Relaxed structures: Fm-3m TaN(100) on R3m Ga3PO7(11-20)

6 cells of TaN(100) on 2 of Ga3PO7(11-20), with [01-1] along [1-102]; the film is strained by +3.8% and +2.3% in the plane and −1.0% along its normal. The learned potential PET-MAD placed the film on the substrate, for up to three pairs of terminations. DFT then relaxed up to 6 Å on each side of the interface, with the rest of the substrate held and the rest of the film rigid, and the same atoms of each slab alone.

The interface (30 Ga, 36 N, 70 O, 10 P and 36 Ta atoms), relaxed in r2SCAN+rVV10:
182
Lattice="-2.1013 6.041 0 -8.0555 -6.041 0 0 0 46.08" pbc="T T F"
O -9.889 -0.449 7.029
O -4.811 -0.449 7.029
O -5.527 -3.869 7.349
O -2.55 2.172 7.349
Ga -6.077 0.81 7.505
Ga -0.999 0.81 7.505
O -7.478 -2.268 7.797
O -4.5 3.773 7.797
P -6.623 -3.423 8.359
Ga -8.656 -0.84 8.358
Ga -3.578 -0.84 8.358
P -3.646 2.618 8.359
O -7.708 -4.534 8.652
O -4.731 1.507 8.652
O -7.094 0.136 8.872
O -2.016 0.136 8.872
O -6.046 -3.177 9.753
O -3.069 2.864 9.753
O -9.592 -0.974 10.042
O -4.514 -0.974 10.042
Ga -5.839 0.369 10.264
Ga -0.76 0.369 10.264
Ga -4.837 -2.581 11.029
Ga -1.86 3.46 11.029
O -8.68 -4.021 11.124
O -5.703 2.02 11.124
O -6.979 -0.543 11.391
O -1.901 -0.543 11.391
Ga -7.51 -3.8 12.596
O -5.889 -2.884 12.596
O -8.58 -1.952 12.596
O -3.501 -1.952 12.596
P -7.884 -0.54 12.596
P -2.805 -0.54 12.596
O -9.015 0.465 12.596
O -3.936 0.465 12.596
Ga -4.533 2.241 12.596
O -2.912 3.157 12.596
O -7.052 -0.502 13.859
O -1.974 -0.502 13.859
O -8.64 -4.032 14.094
Ga -4.822 -2.622 14.134
O -5.663 2.009 14.094
Ga -1.845 3.419 14.134
O -9.691 -1.011 15.043
O -4.612 -1.011 15.043
Ga -5.872 0.398 15.003
Ga -0.794 0.398 15.003
O -6.001 -3.523 15.278
O -3.024 2.518 15.278
O -7.529 -4.973 16.541
P -6.833 -3.56 16.541
O -7.964 -2.556 16.541
Ga -8.561 -0.78 16.541
Ga -3.482 -0.78 16.541
O -6.94 0.136 16.541
O -1.861 0.136 16.541
O -4.552 1.068 16.541
P -3.856 2.481 16.541
O -4.987 3.486 16.541
O -6.001 -3.523 17.804
O -3.024 2.518 17.804
O -9.691 -1.011 18.039
O -4.612 -1.011 18.039
Ga -5.872 0.398 18.079
Ga -0.794 0.398 18.079
Ga -4.822 -2.622 18.948
Ga -1.845 3.419 18.948
O -8.64 -4.032 18.988
O -5.663 2.009 18.988
O -7.052 -0.502 19.223
O -1.974 -0.502 19.223
Ga -7.51 -3.8 20.486
O -5.889 -2.884 20.486
O -8.58 -1.952 20.486
O -3.501 -1.952 20.486
P -7.884 -0.54 20.486
P -2.805 -0.54 20.486
O -9.015 0.465 20.486
O -3.936 0.465 20.486
Ga -4.533 2.241 20.486
O -2.912 3.157 20.486
O -7.015 -0.513 21.711
O -1.931 -0.5 21.727
O -5.671 2.05 21.932
O -8.615 -4.049 22.016
Ga -4.774 -2.513 22.058
Ga -1.956 3.247 22.114
Ga -0.585 0.303 22.779
Ga -5.942 0.477 22.84
O -9.607 -1.196 22.937
O -4.593 -0.802 22.892
O -5.792 -3.467 23.313
O -3.028 2.578 23.585
O -5.258 3.655 24.06
O -7.034 -0.089 24.235
Ga -3.368 -0.559 24.309
O -1.657 0.112 24.256
O -7.306 -5.082 24.373
Ga -8.543 -1.1 24.472
O -4.916 1.256 24.516
P -6.571 -3.708 24.591
P -4.21 2.674 24.566
O -7.686 -2.713 24.826
O -5.631 -3.836 25.833
Ga -6.254 0.416 25.824
Ga -0.669 0.508 25.798
O -9.605 -1.164 26.007
O -3.89 2.992 26.007
O -3.424 -0.139 26.1
N -7.505 -2.557 27.812
Ta -9.363 -1.627 27.93
N -4.372 -1.888 28.042
Ta -3.524 -0.017 27.957
N -2.313 2.309 28.031
Ta -5.675 -3.542 28.072
Ta -4.168 3.098 28.116
Ta -8.502 -4.509 28.184
N -1.389 -0.855 28.198
Ta -6.353 -0.715 28.187
N -8.519 0.375 28.18
N -5.283 1.286 28.18
Ta -7.419 -2.761 30.117
N -9.351 -1.669 30.119
N -3.235 0.2 30.149
N -5.215 -3.777 30.181
Ta -4.571 -1.642 30.222
Ta -2.499 2.369 30.225
N -4.669 3.329 30.236
Ta -1.28 -0.933 30.315
N -6.667 -0.617 30.293
Ta -8.596 0.517 30.287
Ta -5.299 1.192 30.322
N -0.54 1.226 30.268
N -7.629 -2.727 32.325
Ta -3.532 0.421 32.327
Ta -8.361 -4.876 32.446
Ta -5.527 -3.55 32.375
N -4.225 -1.732 32.384
Ta -9.57 -1.572 32.353
N -1.593 -0.711 32.425
N -8.328 0.315 32.411
N -5.697 1.352 32.427
N -2.248 2.274 32.393
Ta -4.382 3.177 32.44
Ta -6.37 -0.825 32.452
Ta -7.667 -2.661 34.51
Ta -4.631 -1.655 34.51
Ta -1.596 -0.648 34.51
Ta -8.717 0.359 34.51
Ta -5.682 1.366 34.51
Ta -2.647 2.373 34.51
N -5.653 -3.664 34.581
N -6.703 -0.644 34.581
N -3.668 0.363 34.581
N -0.633 1.37 34.581
N -4.719 3.383 34.581
N -1.683 4.39 34.581
N -7.388 -2.666 36.651
N -4.352 -1.659 36.651
N -1.317 -0.652 36.651
N -8.438 0.355 36.651
N -5.403 1.362 36.651
N -2.368 2.369 36.651
Ta -8.391 -4.677 36.794
Ta -5.355 -3.67 36.794
Ta -9.441 -1.656 36.794
Ta -6.406 -0.65 36.794
Ta -3.37 0.357 36.794
Ta -4.421 3.378 36.794
Ta -7.64 -2.615 38.727
Ta -4.604 -1.608 38.727
Ta -1.569 -0.601 38.727
Ta -8.69 0.406 38.727
Ta -5.655 1.413 38.727
Ta -2.62 2.419 38.727
N -5.575 -3.626 39.037
N -6.625 -0.606 39.037
N -3.59 0.401 39.037
N -0.554 1.408 39.037
N -4.641 3.422 39.037
N -1.605 4.428 39.037

The strained slab of Fm-3m TaN(100) alone (36 N and 36 Ta atoms), relaxed in r2SCAN+rVV10:
72
Lattice="-2.1013 6.041 0 -8.0555 -6.041 0 0 0 25.6" pbc="T T F"
N -8.416 0.355 7.126
N -3.329 5.049 7.083
N -7.51 -2.776 7.16
N -2.213 2.123 7.164
N -4.446 -1.782 7.402
N -5.246 1.151 7.439
Ta -5.631 -3.625 7.516
Ta -9.283 -1.659 7.475
Ta -0.395 1.046 7.47
Ta -4.077 2.995 7.506
Ta -6.477 -0.753 7.558
Ta -3.161 0.08 7.552
Ta -1.245 -0.797 9.416
N -8.392 -4.7 9.521
Ta -7.253 -2.777 9.473
N -9.397 -1.924 9.528
Ta -8.523 0.213 9.46
N -7.299 2.059 9.543
Ta -2.49 2.179 9.472
N -4.525 3.395 9.526
Ta -4.546 -1.884 9.588
N -6.379 -0.602 9.572
N -3.361 0.042 9.596
Ta -5.185 1.307 9.597
N -7.29 -3.037 11.64
N -8.403 0.307 11.648
N -2.31 2.348 11.638
N -3.289 5.065 11.614
Ta -5.139 -3.775 11.742
N -4.297 -1.668 11.71
Ta -6.499 -0.927 11.704
N -5.329 1.036 11.712
Ta -0.404 1.109 11.745
Ta -4.44 3.154 11.728
Ta -9.185 -1.794 11.768
Ta -3.095 0.235 11.761
Ta -7.547 -2.727 13.812
Ta -4.511 -1.72 13.812
Ta -1.476 -0.714 13.812
Ta -8.597 0.293 13.812
Ta -5.562 1.3 13.812
Ta -2.526 2.307 13.812
N -5.532 -3.73 13.883
N -6.583 -0.71 13.883
N -3.548 0.297 13.883
N -0.512 1.304 13.883
N -4.598 3.317 13.883
N -1.563 4.324 13.883
N -7.267 -2.731 15.953
N -4.232 -1.724 15.953
N -1.197 -0.718 15.953
N -8.318 0.289 15.953
N -5.283 1.296 15.953
N -2.247 2.303 15.953
Ta -8.27 -4.743 16.096
Ta -5.235 -3.736 16.096
Ta -9.321 -1.722 16.096
Ta -6.286 -0.715 16.096
Ta -3.25 0.291 16.096
Ta -4.301 3.312 16.096
Ta -7.519 -2.681 18.029
Ta -4.484 -1.674 18.029
Ta -1.449 -0.667 18.029
Ta -8.57 0.34 18.029
Ta -5.535 1.347 18.029
Ta -2.499 2.354 18.029
N -8.49 -4.699 18.339
N -5.454 -3.692 18.339
N -9.54 -1.678 18.339
N -6.505 -0.671 18.339
N -3.47 0.335 18.339
N -4.52 3.356 18.339

The interface (30 Ga, 36 N, 70 O, 10 P and 36 Ta atoms), relaxed in r2SCAN+rVV10:
182
Lattice="-2.1013 6.041 0 -8.0555 -6.041 0 0 0 46.08" pbc="T T F"
O -9.192 -0.883 6.932
O -4.114 -0.883 6.932
O -6.218 -3.358 7.277
Ga -4.708 -2.436 7.338
O -3.241 2.683 7.277
Ga -1.731 3.604 7.338
O -8.33 -2.74 8.526
O -5.353 3.301 8.526
P -7.002 -3.528 8.627
Ga -8.475 -0.499 8.628
Ga -3.397 -0.499 8.628
P -4.025 2.513 8.627
O -6.841 0.133 8.654
O -1.763 0.133 8.654
O -7.435 -4.962 8.754
O -4.458 1.079 8.754
O -6.146 -3.065 9.77
O -3.169 2.976 9.77
O -9.595 -0.989 10.119
O -4.516 -0.989 10.119
Ga -5.859 0.363 10.143
Ga -0.781 0.363 10.143
O -8.673 -4.024 11.077
Ga -4.802 -2.57 11.054
O -5.696 2.017 11.077
Ga -1.825 3.471 11.054
O -7.01 -0.51 11.35
O -1.932 -0.51 11.35
Ga -7.51 -3.8 12.579
O -5.889 -2.884 12.579
O -8.58 -1.952 12.579
O -3.501 -1.952 12.579
P -7.884 -0.54 12.579
P -2.805 -0.54 12.579
O -9.015 0.465 12.579
O -3.936 0.465 12.579
Ga -4.533 2.241 12.579
O -2.912 3.157 12.579
O -7.052 -0.502 13.842
O -1.974 -0.502 13.842
O -8.64 -4.032 14.077
Ga -4.822 -2.622 14.117
O -5.663 2.009 14.077
Ga -1.845 3.419 14.117
O -9.691 -1.011 15.026
O -4.612 -1.011 15.026
Ga -5.872 0.398 14.986
Ga -0.794 0.398 14.986
O -6.001 -3.523 15.261
O -3.024 2.518 15.261
O -7.529 -4.973 16.524
P -6.833 -3.56 16.524
O -7.964 -2.556 16.524
Ga -8.561 -0.78 16.524
Ga -3.482 -0.78 16.524
O -6.94 0.136 16.524
O -1.861 0.136 16.524
O -4.552 1.068 16.524
P -3.856 2.481 16.524
O -4.987 3.486 16.524
O -6.001 -3.523 17.787
O -3.024 2.518 17.787
O -9.691 -1.011 18.022
O -4.612 -1.011 18.022
Ga -5.872 0.398 18.062
Ga -0.794 0.398 18.062
Ga -4.822 -2.622 18.931
Ga -1.845 3.419 18.931
O -8.64 -4.032 18.971
O -5.663 2.009 18.971
O -7.052 -0.502 19.206
O -1.974 -0.502 19.206
Ga -7.51 -3.8 20.469
O -5.889 -2.884 20.469
O -8.58 -1.952 20.469
O -3.501 -1.952 20.469
P -7.884 -0.54 20.469
P -2.805 -0.54 20.469
O -9.015 0.465 20.469
O -3.936 0.465 20.469
Ga -4.533 2.241 20.469
O -2.912 3.157 20.469
O -7.022 -0.498 21.719
O -1.977 -0.52 21.73
O -8.728 -4.055 21.944
Ga -4.796 -2.62 21.97
O -5.598 2.033 22.017
Ga -1.845 3.45 22.021
Ga -5.775 0.361 22.813
O -6.202 -3.399 22.896
O -9.72 -0.959 22.915
O -4.586 -1.066 22.974
Ga -0.928 0.416 23.002
O -2.893 2.655 23.4
P -6.859 -3.509 24.248
O -7.569 -4.882 24.326
Ga -8.593 -0.498 24.308
O -6.939 0.303 24.259
O -8.022 -2.463 24.393
Ga -3.469 -0.845 24.483
O -1.89 -0.019 24.491
O -4.436 1.028 24.532
P -3.781 2.44 24.597
O -5.024 3.333 24.672
O -5.864 -3.404 25.383
Ga -6.392 1.412 25.678
O -2.931 2.603 25.926
O -4.58 -1.21 25.994
Ga -9.025 -2.806 26.116
O -9.044 -0.758 26.146
Ta -4.833 -1.599 27.721
Ta -9.117 -0.144 28.036
N -5.158 3.303 28.025
N -5.913 -4.181 28.167
N -6.874 -1.205 28.243
N -0.903 0.888 28.231
Ta -3.281 2.224 28.239
Ta -7.773 -3.371 28.334
N -3.98 0.16 28.257
Ta -6.034 1.284 28.268
N -2.015 3.955 28.271
Ta -1.8 -0.995 28.366
N -4.856 -1.981 30.247
N -8.856 -0.169 30.204
Ta -5.043 2.957 30.236
Ta -6.899 -1.357 30.344
N -2.803 1.943 30.32
Ta -5.98 -4.1 30.374
N -8.261 -3.018 30.364
N -2.159 -0.927 30.375
Ta -4.096 0.166 30.429
N -6.178 0.859 30.392
Ta -0.772 0.886 30.419
Ta -2.15 4.105 30.404
N -5.162 3 32.446
N -5.711 -4.067 32.526
Ta -7.84 -3.209 32.517
Ta -4.981 -1.869 32.508
N -7.145 -1.056 32.493
Ta -1.8 -1.148 32.545
N -3.744 0.017 32.526
Ta -9.074 0.084 32.461
Ta -5.886 0.826 32.549
N -1.122 1.041 32.535
Ta -3.055 2.205 32.504
N -1.722 3.977 32.526
Ta -6.125 -4.038 34.621
Ta -7.175 -1.017 34.621
Ta -4.14 -0.011 34.621
Ta -1.105 0.996 34.621
Ta -5.191 3.01 34.621
Ta -2.155 4.017 34.621
N -8.197 -3.027 34.693
N -5.161 -2.021 34.693
N -2.126 -1.014 34.693
N -9.247 -0.007 34.693
N -6.212 1 34.693
N -3.176 2.007 34.693
N -5.846 -4.042 36.763
N -6.896 -1.022 36.763
N -3.861 -0.015 36.763
N -0.825 0.992 36.763
N -4.912 3.006 36.763
N -1.876 4.013 36.763
Ta -7.899 -3.033 36.906
Ta -4.864 -2.026 36.906
Ta -1.828 -1.019 36.906
Ta -8.95 -0.013 36.906
Ta -5.914 0.994 36.906
Ta -2.879 2.001 36.906
Ta -6.097 -3.991 38.838
Ta -7.148 -0.971 38.838
Ta -4.113 0.036 38.838
Ta -1.077 1.043 38.838
Ta -5.163 3.056 38.838
Ta -2.128 4.063 38.838
N -8.118 -2.989 39.149
N -5.083 -1.982 39.149
N -2.048 -0.975 39.149
N -9.169 0.032 39.149
N -6.134 1.038 39.149
N -3.098 2.045 39.149
